Relaxed structures from a DFT study of Cl on O's site in amorphous In-Ga-Zn oxide (In:Ga:Zn = 1:2:1)

They can include metastable forms and reference structures, such as a clean host or a free molecule. Learned potentials proposed many of the starting structures, and made any amorphous part.

A periodic cell (ClGa36In18O98Zn18, charge +1), relaxed in r2SCAN:
171
Lattice="12.9293 0 0 0 12.9293 0 0 0 12.9293" pbc="T T T"
Zn 5.062 2.232 0.028
O 11.422 5.963 0.019
O 7.392 6.369 0.126
O 6.223 11.248 0.182
Zn 12.576 7.517 0.447
Ga 4.77 12.427 0.449
In 5.638 5.379 0.461
In 9.37 5.943 0.565
Ga 2.437 10.761 0.578
O 4.459 7.442 0.684
In 5.349 9.366 0.748
Ga 7.915 11.954 0.714
O 0.953 4.048 0.772
O 0.638 0.616 1.019
O 11.516 9.105 0.969
O 3.677 4.71 1.082
Ga 11.994 1.547 1.269
O 10.28 0.991 1.409
O 9.276 7.93 1.403
O 5.082 0.955 1.516
In 2.71 6.646 1.542
O 1.113 7.838 1.566
O 4.041 10.929 1.583
O 1.221 10.816 1.94
O 9.13 4.968 2.431
O 7.513 2.347 2.452
O 6.034 4.93 2.494
Ga 0.766 12.515 2.515
O 7.792 12.471 2.519
Ga 0.873 3.635 2.627
Ga 10.574 8.833 2.574
O 6.167 8.884 2.557
O 12.354 2.503 2.8
Zn 7.918 8.224 2.753
Zn 0.616 9.178 2.822
Zn 9.108 1.311 2.856
Ga 6.189 1.087 3.043
Ga 7.589 4.087 3.001
O 9.087 9.809 3.134
O 2.451 2.875 3.246
In 4.137 4.231 3.181
O 11.15 7.161 3.421
Zn 3.558 11.528 3.404
O 12.174 12.783 3.465
O 0.418 5.09 3.619
O 3.265 6.148 3.555
O 4.934 2.436 3.84
Ga 9.795 5.946 3.814
O 2.106 12.851 3.751
O 11.832 9.591 3.855
Ga 8.347 11.268 3.875
Ga 3.306 1.41 4.124
Ga 5.58 9.583 4.117
O 4.698 12.926 4.085
O 8.566 7.219 4.316
O 3.798 9.848 4.325
Ga 11.83 1.558 4.452
O 10.006 1.821 4.508
O 0.976 8.145 4.523
O 6.7 10.88 4.675
O 7.04 1.072 4.813
O 7.648 4.168 4.856
Ga 12.023 7.896 4.91
In 1.604 6.095 5.022
In 11.629 11.368 4.956
O 9.612 11.981 4.972
Zn 12.045 4.624 5.066
Zn 4.5 6.469 5.093
O 10.198 4.954 5.293
O 12.682 2.888 5.462
In 6.067 2.972 5.543
O 4.718 4.611 5.507
Cl 6.113 7.875 5.473
In 2.375 9.235 5.697
Zn 1.282 12.694 5.727
O 0.89 10.767 5.757
In 5.905 12.491 5.849
O 2.497 1.424 5.941
O 12.299 0.395 5.982
In 8.838 0.854 5.953
O 12.59 6.381 5.99
Ga 8.896 7.649 6.049
O 3.051 7.229 6.225
O 1.983 4.436 6.296
O 10.723 8.209 6.336
Ga 8.728 4.412 6.385
Ga 1.244 2.804 6.483
O 5.007 1.602 6.939
O 8.313 6.179 7.025
O 8.282 9.089 7.031
O 4.279 11.865 6.966
O 7.666 12.381 6.957
Zn 3.625 4.79 7.12
O 11.48 11.198 7.097
O 7.466 2.86 7.161
Ga 3.491 0.541 7.449
Ga 11.401 0.094 7.618
O 9.95 1.22 7.731
O 2.462 9.42 7.807
In 10.131 9.795 7.832
O 1.727 12.52 7.78
In 12.177 7.052 7.914
In 0.655 10.65 7.962
O 9.539 4.237 8.121
O 4.973 8.499 8.085
Ga 3.262 7.565 8.2
Ga 6.801 8.748 8.191
Zn 4.404 10.383 8.183
Ga 6.176 2.146 8.317
O 0.954 2.483 8.273
O 1.221 6.825 8.513
O 3.998 5.85 8.578
O 12.051 9.103 8.639
Ga 7.679 11.907 8.718
Ga 8.827 5.998 8.816
O 6.484 10.471 8.81
Ga 9.756 2.633 8.972
O 6.543 0.552 9.106
Ga 1.185 0.815 9.098
O 9.474 11.311 9.062
O 10.573 6.628 9.224
O 12.364 12.899 9.153
O 3.176 1.068 9.292
O 7.82 7.707 9.312
O 5.208 3.265 9.411
Zn 0.176 3.541 9.733
Zn 5.408 5.163 9.683
O 11.361 2.565 9.845
O 7.594 5.274 10.092
O 4.044 10.883 10.116
Zn 3.452 2.858 10.191
O 3.043 7.969 10.196
O 0.974 10.4 10.161
O 8.443 2.391 10.407
In 1.391 6.259 10.459
Ga 12.37 9.405 10.48
O 2.013 4.137 10.628
Ga 2.65 9.759 10.587
Zn 3.788 12.714 10.618
O 12.458 5.13 10.692
O 7.696 11.757 10.734
Ga 11.878 1.027 10.755
Zn 6.109 10.516 10.796
O 0.809 1.197 10.904
Ga 11.173 6.563 11.039
Ga 9.601 11.446 11.012
In 7.057 0.804 11.058
In 7.253 7.275 11.232
O 10.84 10.018 11.221
Ga 7.778 3.927 11.335
O 5.242 6.146 11.325
O 12.681 7.759 11.259
O 10.372 0.19 11.368
O 9.6 7.495 11.718
O 5.794 8.817 11.666
O 5.133 0.539 11.768
Ga 3.98 7.437 11.751
O 3.233 2.521 12.268
O 6.254 3.579 12.319
O 2.434 6.221 12.275
O 2.869 9.403 12.395
Zn 1.872 1.109 12.538
O 11.741 2.369 12.531
O 9.22 4.022 12.469
Zn 12.26 4.239 12.54
In 9.615 1.914 12.57
Ga 2.445 4.221 12.571
O 2.942 12.327 12.584
Ga 10.002 9.092 12.77
O 9.042 10.729 12.826
O 7.91 0.733 12.904

A periodic cell (ClGa36In18O98Zn18, charge +1), relaxed in HSE06:
171
Lattice="12.9293 0 0 0 12.9293 0 0 0 12.9293" pbc="T T T"
Zn 5.059 2.227 0.017
O 11.406 5.968 0.013
O 7.4 6.336 0.104
O 6.238 11.253 0.203
Zn 12.574 7.524 0.437
In 5.641 5.373 0.451
Ga 4.79 12.43 0.454
In 9.369 5.941 0.571
Ga 2.452 10.769 0.577
O 4.449 7.462 0.674
Ga 7.935 11.958 0.709
O 0.955 4.06 0.786
In 5.368 9.369 0.751
O 0.632 0.602 1.02
O 11.504 9.097 0.978
O 3.678 4.73 1.073
Ga 12.004 1.552 1.262
O 10.292 1.014 1.399
O 9.268 7.921 1.402
O 5.098 0.955 1.517
In 2.72 6.656 1.534
O 1.106 7.807 1.577
O 4.054 10.924 1.577
O 1.241 10.815 1.943
O 9.108 4.985 2.437
O 7.503 2.348 2.47
O 6.022 4.917 2.479
Ga 0.765 12.506 2.515
O 7.843 12.46 2.512
Ga 0.871 3.641 2.639
Ga 10.565 8.817 2.578
O 6.161 8.881 2.559
Zn 9.097 1.291 2.837
O 12.376 2.482 2.803
Zn 7.915 8.212 2.763
Zn 0.607 9.169 2.811
Ga 7.579 4.088 3.004
Ga 6.166 1.122 3.061
O 9.085 9.787 3.143
O 2.457 2.887 3.245
In 4.132 4.239 3.175
O 11.135 7.157 3.436
Zn 3.561 11.537 3.4
O 3.25 6.143 3.543
O 12.181 12.763 3.474
O 0.406 5.077 3.646
O 2.104 12.857 3.746
Ga 9.782 5.941 3.827
O 4.922 2.451 3.854
O 11.828 9.583 3.859
Ga 8.351 11.253 3.865
O 4.692 0.016 4.088
Ga 3.294 1.419 4.131
Ga 5.579 9.586 4.116
O 8.562 7.214 4.335
O 3.802 9.864 4.341
Ga 11.83 1.547 4.448
O 10.006 1.776 4.497
O 0.969 8.141 4.53
O 6.691 10.894 4.654
O 7.032 1.08 4.827
O 7.634 4.167 4.855
Ga 12.016 7.892 4.914
In 1.592 6.097 5.021
In 11.629 11.357 4.954
O 9.612 11.943 4.982
Zn 12.036 4.62 5.101
Zn 4.494 6.479 5.074
O 10.181 4.936 5.292
O 12.67 2.875 5.475
O 4.713 4.623 5.496
Cl 6.116 7.883 5.467
In 6.055 2.986 5.553
In 2.372 9.224 5.687
Zn 1.279 12.688 5.727
O 0.894 10.754 5.766
In 5.905 12.496 5.84
In 8.846 0.813 5.93
O 2.49 1.428 5.942
O 12.298 0.385 5.973
O 12.583 6.389 6.006
Ga 8.901 7.648 6.062
O 3.044 7.225 6.216
O 1.968 4.44 6.293
O 10.72 8.214 6.337
Ga 8.705 4.416 6.392
Ga 1.237 2.807 6.483
O 4.996 1.621 6.949
O 8.32 6.181 7.036
O 8.293 9.082 7.049
O 4.299 11.885 6.974
O 7.654 12.386 6.953
Zn 3.614 4.813 7.103
O 11.485 11.201 7.09
O 7.417 2.926 7.177
Ga 3.491 0.547 7.447
Ga 11.402 0.097 7.603
O 9.943 1.216 7.71
O 2.468 9.412 7.788
In 10.139 9.807 7.817
O 1.727 12.516 7.775
In 12.173 7.057 7.924
In 0.669 10.641 7.95
O 9.529 4.227 8.12
O 4.987 8.513 8.062
Ga 3.284 7.58 8.196
Ga 6.811 8.752 8.201
Zn 4.413 10.393 8.186
Ga 6.16 2.163 8.325
O 0.963 2.486 8.273
O 1.202 6.829 8.535
O 4.006 5.867 8.562
O 12.044 9.106 8.628
Ga 7.682 11.912 8.714
Ga 8.827 5.987 8.824
O 6.494 10.473 8.818
Ga 9.752 2.626 8.964
O 6.582 0.581 9.105
Ga 1.185 0.814 9.087
O 9.468 11.298 9.057
O 12.363 12.914 9.133
O 10.576 6.612 9.227
O 3.172 1.056 9.292
O 7.797 7.688 9.319
O 5.189 3.269 9.424
Zn 0.164 3.543 9.732
Zn 5.402 5.168 9.684
O 11.357 2.556 9.834
O 7.606 5.267 10.106
O 0.975 10.385 10.132
O 4.042 10.88 10.118
Zn 3.436 2.849 10.198
O 3.058 7.978 10.193
O 8.456 2.395 10.418
In 1.383 6.251 10.46
Ga 12.368 9.404 10.466
O 2.007 4.139 10.643
Ga 2.649 9.759 10.585
Zn 3.802 12.712 10.624
Ga 11.881 1.02 10.736
O 12.459 5.135 10.699
O 7.708 11.765 10.729
Zn 6.132 10.512 10.798
O 0.808 1.171 10.896
Ga 11.17 6.569 11.041
Ga 9.612 11.446 11.007
In 7.077 0.802 11.057
In 7.254 7.272 11.237
O 10.854 10.027 11.223
O 5.244 6.158 11.328
O 12.673 7.764 11.254
O 10.386 0.187 11.361
Ga 7.787 3.928 11.351
O 9.601 7.508 11.717
O 5.836 8.827 11.689
O 5.157 0.535 11.766
Ga 3.966 7.426 11.751
O 3.223 2.522 12.277
O 6.255 3.583 12.321
O 2.431 6.227 12.264
O 2.837 9.412 12.388
Zn 1.864 1.096 12.536
O 11.752 2.375 12.53
O 9.22 4.009 12.489
Zn 12.26 4.249 12.549
In 9.635 1.914 12.56
Ga 2.439 4.222 12.578
O 2.963 12.333 12.592
Ga 10.005 9.094 12.767
O 9.049 10.729 12.815
O 7.938 0.731 12.891

A periodic cell (ClGa36In18O98Zn18, charge -1), relaxed in r2SCAN:
171
Lattice="12.9293 0 0 0 12.9293 0 0 0 12.9293" pbc="T T T"
Zn 5.029 2.31 0.036
O 11.476 6.005 0.043
O 7.387 6.556 0.385
Zn 12.639 7.631 0.37
Ga 4.705 12.531 0.401
In 5.687 5.364 0.519
In 9.42 5.911 0.538
Ga 7.737 11.945 0.477
Ga 2.394 10.878 0.572
O 4.439 7.411 0.719
In 5.183 9.419 0.7
O 0.983 4.109 0.864
O 11.504 9.141 0.935
O 0.597 0.65 1.107
O 3.73 4.68 1.112
Ga 11.947 1.583 1.386
O 5.026 1.027 1.508
O 10.227 1.005 1.486
O 1.144 7.869 1.544
O 9.33 7.943 1.462
O 4.018 11.073 1.533
In 2.686 6.599 1.559
O 1.168 10.85 1.916
O 7.328 12.299 2.237
Zn 7.655 7.687 2.339
O 6.356 9.031 2.317
O 9.124 4.982 2.437
O 6.105 4.855 2.531
O 7.583 2.196 2.602
Ga 10.629 8.78 2.566
Ga 0.718 12.513 2.599
Ga 0.876 3.661 2.713
O 12.365 2.512 2.922
Zn 0.814 9.179 2.897
Ga 7.65 3.974 3.019
Ga 6.127 1.034 3.059
Zn 9.19 1.143 3.079
O 2.445 2.866 3.286
In 4.151 4.261 3.253
O 9.492 10.072 3.286
Zn 3.618 11.435 3.426
O 3.266 6.139 3.541
O 11.129 7.163 3.487
Ga 8.008 11.119 3.485
O 12.086 12.803 3.513
O 0.465 5.149 3.668
Ga 9.72 6.005 3.833
O 11.977 9.568 3.824
O 2.078 12.79 3.823
O 4.897 2.437 3.895
Ga 5.518 8.937 4.029
O 3.691 9.642 4.003
Ga 3.267 1.382 4.149
O 4.667 12.893 4.069
O 8.394 7.244 4.247
O 9.089 12.42 4.325
O 6.545 10.575 4.404
In 10.913 11.319 4.409
Ga 11.86 1.624 4.611
O 1.085 8.129 4.57
O 10.045 1.896 4.734
O 7.717 4.11 4.871
Zn 4.912 6.734 4.912
Ga 12.107 7.937 4.91
O 6.84 1.039 4.971
Zn 12.046 4.767 5.077
In 1.739 6.099 5.086
O 10.187 5.076 5.326
O 4.887 4.849 5.471
In 6.05 3.03 5.566
O 12.636 3.044 5.551
In 2.603 9.159 5.722
In 5.965 12.125 5.691
Zn 1.305 12.559 5.795
In 8.679 0.881 6.013
O 2.489 1.438 5.969
O 12.658 6.455 6.023
Ga 8.803 7.638 5.992
O 1.135 10.629 6.022
O 12.538 0.553 6.066
O 2.082 4.394 6.273
O 3.237 7.195 6.3
O 10.669 8.212 6.287
Ga 8.764 4.424 6.415
Ga 1.217 2.824 6.505
Cl 5.269 9.492 6.514
O 10.862 11.418 6.508
O 7.705 12.141 6.894
O 8.192 9.029 7.01
Zn 3.777 4.709 7.07
O 8.296 6.19 7.06
O 4.49 12.3 7.118
O 4.74 2.396 7.195
O 7.523 2.856 7.169
Ga 11.376 0.056 7.403
Ga 3.584 0.896 7.481
In 10.078 9.87 7.637
O 9.922 1.184 7.726
In 12.157 7.194 7.893
O 1.893 12.497 7.901
O 2.828 9.387 7.997
O 9.59 4.269 8.137
In 0.989 10.565 8.098
Ga 3.449 7.475 8.249
O 0.886 2.474 8.289
Ga 6.828 8.585 8.297
Zn 4.382 10.752 8.28
Ga 6.196 2.373 8.405
O 5.417 7.386 8.521
O 12.061 9.345 8.526
O 1.146 7.078 8.575
Ga 7.595 11.812 8.684
O 3.518 5.603 8.753
Ga 9.747 2.627 8.927
Ga 8.896 6.095 8.854
O 6.391 10.327 8.928
O 6.509 0.641 8.952
O 9.414 11.214 9.032
O 12.326 12.744 8.963
Ga 1.191 0.81 9.06
O 10.658 6.665 9.241
O 3.182 1.255 9.34
O 8.08 7.833 9.439
Zn 5.382 5.533 9.483
O 5.455 3.493 9.677
Zn 0.115 3.455 9.82
O 11.313 2.465 9.882
Zn 3.586 3.024 10.204
O 7.739 5.391 10.183
O 1.033 10.337 10.238
O 4.013 10.977 10.198
O 8.404 2.43 10.326
In 1.558 6.096 10.296
O 3.159 7.936 10.263
Ga 12.341 9.423 10.415
Ga 11.796 0.796 10.527
Ga 2.727 9.701 10.646
O 7.659 11.833 10.643
Zn 3.702 12.832 10.635
O 1.96 4.018 10.675
O 12.505 5.114 10.721
In 7.008 0.872 10.935
O 0.69 1.047 10.861
Zn 6.045 10.526 10.877
Ga 9.543 11.398 10.941
Ga 11.252 6.556 11.048
O 12.664 7.812 11.24
O 10.835 10.032 11.216
Ga 7.728 3.926 11.281
In 7.317 7.292 11.304
O 10.351 0.121 11.366
O 5.356 6.072 11.379
O 5.108 0.668 11.723
O 5.769 8.748 11.673
Ga 4.078 7.338 11.774
O 9.62 7.452 11.777
O 2.475 6.15 12.225
O 3.181 2.51 12.321
O 9.178 4.028 12.447
Zn 1.736 1.162 12.537
O 6.357 3.578 12.469
O 2.947 9.489 12.473
O 2.872 12.429 12.543
In 9.64 1.915 12.596
Ga 2.451 4.21 12.626
Zn 12.309 4.282 12.615
O 11.706 2.471 12.7
O 8.901 10.659 12.718
O 7.907 0.748 12.772
Ga 10.005 9.095 12.751
O 6.043 11.275 12.817

A periodic cell (ClGa36In18O98Zn18, charge -1), relaxed in HSE06:
171
Lattice="12.9293 0 0 0 12.9293 0 0 0 12.9293" pbc="T T T"
Zn 5.017 2.3 0.017
O 11.448 6.003 0.055
O 7.416 6.436 0.213
Zn 12.629 7.623 0.375
Ga 4.726 12.523 0.405
In 5.702 5.351 0.487
Ga 7.753 11.946 0.474
In 9.398 5.931 0.557
Ga 2.415 10.886 0.589
O 4.44 7.421 0.696
In 5.21 9.408 0.685
O 0.991 4.114 0.865
O 11.485 9.136 0.943
O 0.593 0.619 1.106
O 3.736 4.69 1.075
Ga 11.959 1.57 1.384
O 5.041 1.023 1.501
O 10.241 1.005 1.492
In 2.7 6.6 1.521
O 9.297 7.933 1.484
O 4.04 11.06 1.536
O 1.136 7.831 1.558
O 1.19 10.845 1.931
O 7.359 12.303 2.231
O 6.331 9.072 2.333
O 6.084 4.823 2.493
O 9.111 4.989 2.451
O 7.58 2.208 2.607
Zn 7.811 8.005 2.648
Ga 10.629 8.774 2.562
Ga 0.707 12.5 2.606
Ga 0.872 3.66 2.711
O 12.393 2.475 2.926
Zn 0.803 9.166 2.885
Ga 7.635 3.986 3.019
Ga 6.114 1.066 3.062
Zn 9.181 1.146 3.07
In 4.144 4.256 3.21
O 2.448 2.873 3.275
O 9.416 9.997 3.329
Zn 3.611 11.466 3.418
O 3.238 6.114 3.503
O 11.108 7.165 3.504
Ga 7.991 11.147 3.507
O 12.075 12.764 3.516
O 0.426 5.13 3.672
Ga 9.72 5.983 3.848
O 11.95 9.563 3.822
O 2.063 12.799 3.828
O 4.889 2.455 3.894
Ga 5.467 8.982 4.037
O 3.671 9.689 4.055
O 4.652 12.925 4.073
Ga 3.255 1.395 4.16
O 8.425 7.232 4.341
O 9.105 12.405 4.327
O 6.518 10.614 4.417
In 10.898 11.3 4.418
Ga 11.857 1.609 4.611
O 1.068 8.13 4.569
O 10.044 1.876 4.73
O 7.692 4.122 4.87
Zn 4.928 6.728 4.857
Ga 12.098 7.928 4.917
O 6.847 1.042 4.95
In 1.711 6.104 5.035
Zn 12.044 4.747 5.123
O 10.176 5.054 5.336
O 4.882 4.861 5.462
In 6.03 3.04 5.565
O 12.636 3.02 5.561
In 2.59 9.137 5.733
In 5.953 12.163 5.694
Zn 1.286 12.539 5.794
In 8.672 0.888 6.005
O 2.478 1.444 5.969
O 12.652 6.457 6.03
O 1.128 10.599 6.042
O 12.52 0.533 6.053
Ga 8.857 7.632 6.066
O 2.051 4.417 6.243
O 3.215 7.174 6.303
O 10.702 8.214 6.321
Ga 8.743 4.415 6.42
Ga 1.227 2.832 6.506
Cl 5.322 9.432 6.524
O 10.851 11.416 6.506
O 7.684 12.175 6.896
Zn 3.71 4.912 7.005
O 8.242 9.035 7.049
O 4.796 2.257 7.139
O 8.309 6.181 7.082
O 4.459 12.245 7.09
O 7.516 2.861 7.152
Ga 11.364 0.059 7.395
Ga 3.575 0.853 7.463
O 9.914 1.187 7.712
In 10.105 9.89 7.664
In 12.141 7.194 7.899
O 1.867 12.491 7.884
O 2.851 9.379 7.967
O 9.588 4.251 8.13
In 1.011 10.547 8.101
O 0.896 2.484 8.288
Ga 3.495 7.524 8.268
Ga 6.851 8.585 8.306
Zn 4.417 10.722 8.277
Ga 6.191 2.345 8.382
O 5.436 7.385 8.532
O 12.061 9.357 8.536
O 1.092 7.109 8.618
Ga 7.601 11.824 8.685
O 3.483 5.664 8.753
Ga 9.739 2.618 8.928
Ga 8.91 6.058 8.867
O 6.411 10.327 8.929
O 6.532 0.636 8.973
Ga 1.181 0.812 9.044
O 9.415 11.234 9.035
O 12.314 12.768 8.951
O 10.664 6.638 9.249
O 3.175 1.223 9.319
O 8.086 7.809 9.44
Zn 5.354 5.506 9.474
O 5.394 3.488 9.591
Zn 0.1 3.47 9.814
O 11.311 2.468 9.872
Zn 3.559 3.001 10.17
O 7.752 5.358 10.173
O 1.046 10.333 10.222
O 4.021 10.974 10.191
O 8.401 2.434 10.323
In 1.567 6.088 10.277
O 3.17 7.97 10.263
Ga 12.35 9.431 10.417
Ga 11.8 0.806 10.519
O 7.67 11.835 10.649
Zn 3.725 12.829 10.634
O 1.961 4.024 10.664
O 12.514 5.127 10.74
Ga 2.735 9.72 10.671
O 0.693 1.029 10.848
In 7.03 0.876 10.944
Zn 6.066 10.524 10.88
Ga 9.554 11.421 10.943
Ga 11.256 6.569 11.062
O 10.859 10.072 11.216
Ga 7.768 3.932 11.312
In 7.298 7.265 11.26
O 12.648 7.835 11.264
O 10.363 0.137 11.366
O 5.325 6.064 11.352
O 5.132 0.654 11.722
O 5.782 8.746 11.67
Ga 4.076 7.336 11.759
O 9.651 7.487 11.78
O 2.471 6.154 12.203
O 3.167 2.506 12.307
O 6.34 3.563 12.419
Zn 1.732 1.142 12.531
O 9.197 3.999 12.483
O 2.935 9.499 12.486
In 9.659 1.91 12.614
Ga 2.446 4.208 12.609
Zn 12.299 4.29 12.631
O 2.894 12.426 12.556
O 11.72 2.467 12.711
Ga 10.019 9.111 12.723
O 8.922 10.67 12.718
O 7.934 0.742 12.766
O 6.059 11.269 12.828

A periodic cell (Ga36In18O99Zn18), relaxed in r2SCAN:
171
Lattice="12.9293 0 0 0 12.9293 0 0 0 12.9293" pbc="T T T"
Zn 5.045 2.31 0.017
O 11.461 6.002 0.028
O 7.392 6.563 0.394
Zn 12.604 7.59 0.392
In 5.693 5.358 0.499
In 9.426 5.902 0.544
Ga 7.76 11.915 0.516
Ga 4.747 12.527 0.45
Ga 2.442 10.887 0.605
O 4.472 7.39 0.691
In 5.2 9.399 0.73
O 0.986 4.121 0.841
O 11.52 9.135 0.952
O 0.613 0.667 1.094
O 3.756 4.666 1.098
Ga 11.962 1.598 1.374
O 1.189 7.902 1.442
O 9.311 8.01 1.436
O 10.242 1.007 1.486
O 5.048 1.057 1.521
In 2.694 6.587 1.55
O 4.041 11.054 1.622
O 1.191 10.874 1.913
Zn 7.599 7.63 2.253
O 7.337 12.275 2.27
O 9.215 4.983 2.446
O 6.166 4.911 2.523
O 6.217 8.912 2.47
O 7.619 2.25 2.555
Ga 10.611 8.818 2.588
Ga 0.737 12.539 2.588
Ga 0.909 3.678 2.699
Zn 0.745 9.174 2.786
O 12.389 2.537 2.899
Ga 7.707 4.023 3.018
Ga 6.146 1.135 3.054
Zn 9.233 1.231 3.089
O 2.49 2.919 3.285
In 4.231 4.373 3.304
O 9.503 10.107 3.358
O 3.28 6.176 3.506
O 11.188 7.225 3.487
Zn 3.626 11.505 3.472
O 12.119 12.844 3.517
O 0.513 5.177 3.635
Ga 8.096 11.236 3.579
Ga 9.807 6.058 3.834
O 12.014 9.621 3.776
O 2.103 12.809 3.811
O 4.933 2.533 3.924
O 4.69 0.058 4.078
O 8.39 7.204 4.054
Ga 3.28 1.452 4.155
Ga 5.654 9.233 4.188
O 9.19 12.521 4.346
O 3.934 9.85 4.412
In 10.986 11.344 4.44
O 1.159 8.162 4.47
Ga 11.866 1.668 4.593
O 6.684 10.702 4.621
O 10.061 2.008 4.734
O 6.905 1.113 4.915
O 7.746 4.119 4.878
Ga 12.203 7.996 4.913
Zn 12.12 4.823 5.075
In 1.829 6.072 5.059
O 10.257 5.128 5.319
O 6.106 7.941 5.384
O 12.644 3.075 5.531
In 6.09 3.047 5.618
O 4.91 4.794 5.742
In 2.505 9.187 5.739
In 5.97 12.322 5.716
Ga 7.912 7.59 5.753
Zn 1.283 12.578 5.755
In 8.722 0.97 6.027
O 2.473 1.42 5.96
O 12.809 6.457 6.005
O 12.538 0.594 6.064
O 1.062 10.665 6.052
O 2.105 4.355 6.292
Zn 5.053 6.621 6.259
Ga 8.836 4.485 6.351
O 3.136 7.249 6.368
O 11.048 8.352 6.355
Ga 1.195 2.802 6.503
O 10.844 11.452 6.522
O 8.201 8.978 6.925
O 7.706 12.243 6.891
O 8.146 6.165 6.983
O 4.421 12.178 7.033
O 4.696 2.295 7.204
O 7.514 2.741 7.203
Zn 3.726 4.332 7.269
Ga 11.391 0.069 7.401
Ga 3.526 0.793 7.49
In 10.112 9.795 7.544
O 9.95 1.199 7.738
In 12.191 7.277 7.832
O 2.889 9.431 7.918
O 1.901 12.53 7.908
O 9.564 4.299 8.088
O 5.432 7.354 8.147
In 0.963 10.63 8.138
Ga 6.856 8.561 8.215
Zn 4.378 10.681 8.235
O 0.889 2.477 8.299
Ga 3.127 7.424 8.299
Ga 6.166 2.298 8.426
O 1.187 7.123 8.644
O 12.134 9.409 8.605
Ga 7.577 11.74 8.623
O 6.28 10.277 8.674
O 3.533 5.594 8.758
Ga 8.877 6.129 8.765
Ga 9.718 2.653 8.903
O 6.394 0.557 8.978
O 9.354 11.057 8.996
O 12.344 12.732 8.959
Ga 1.193 0.826 9.096
O 10.652 6.707 9.171
O 3.173 1.235 9.367
O 8.046 7.837 9.404
Zn 5.373 5.522 9.452
O 5.39 3.489 9.614
Zn 0.082 3.449 9.817
O 11.28 2.47 9.873
O 7.752 5.398 10.138
Zn 3.542 3.024 10.215
O 3.219 7.995 10.245
O 4.083 10.99 10.19
O 8.345 2.422 10.266
O 1.102 10.352 10.288
In 1.419 6.125 10.417
Ga 11.759 0.791 10.51
Ga 12.391 9.437 10.462
O 7.591 11.715 10.567
O 1.909 4.037 10.693
O 12.43 5.111 10.697
Ga 2.793 9.747 10.698
Zn 3.773 12.847 10.652
Zn 6.019 10.507 10.847
In 7.042 0.797 10.914
O 0.654 1.047 10.878
Ga 9.531 11.327 10.895
Ga 11.2 6.575 10.999
Ga 7.728 3.928 11.238
O 12.68 7.775 11.225
O 10.864 10.019 11.246
O 10.282 0.097 11.282
O 5.398 6.105 11.32
In 7.353 7.288 11.294
O 5.825 8.761 11.672
O 5.161 0.65 11.763
Ga 4.094 7.328 11.756
O 9.61 7.447 11.761
O 2.509 6.161 12.216
O 3.194 2.502 12.283
O 6.343 3.598 12.417
O 9.162 4.018 12.425
Zn 1.75 1.144 12.521
O 3.053 9.514 12.51
In 9.628 1.907 12.607
Ga 2.466 4.196 12.63
Zn 12.288 4.275 12.612
O 2.927 12.428 12.579
O 11.69 2.464 12.68
O 8.894 10.647 12.688
O 7.926 0.695 12.753
Ga 10.01 9.094 12.775
O 6.055 11.247 12.876
